Relaxed structures: BaCaFeN2

In BaCaFeN2, every Ba atom was replaced by Sr or Pb. Each began in the structure of BaCaFeN2, and the atoms and the lattice relaxed within its symmetry.

BaCaFeN2 (C2/m), spin-polarized, relaxed in PBEsol (Quantum ESPRESSO):
{"group": "C2/m", "cell": {"a": 12.152, "b": 4.935, "c": 8.14, "beta": 130.12}, "sites": [["Ba", "4i", 0.08, 0, 0.3527], ["Ca", "4i", 0.195, 0.5, 0.8341], ["Fe", "4i", 0.1256, 0.5, 0.1091], ["N", "4i", 0.0084, 0.5, 0.1777], ["N", "4i", 0.1927, 0, 0.7837]]}

SrCaFeN2 (C2/m), held on the lattice of BaCaFeN2, spin-polarized, relaxed in PBEsol (Quantum ESPRESSO):
{"group": "C2/m", "cell": {"a": 12.151, "b": 4.933, "c": 8.144, "beta": 130.11}, "sites": [["Ca", "4i", 0.1956, 0.5, 0.8333], ["Fe", "4i", 0.1272, 0.5, 0.1159], ["N", "4i", 0.0044, 0.5, 0.1756], ["N", "4i", 0.188, 0, 0.7702], ["Sr", "4i", 0.0676, 0, 0.3456]]}
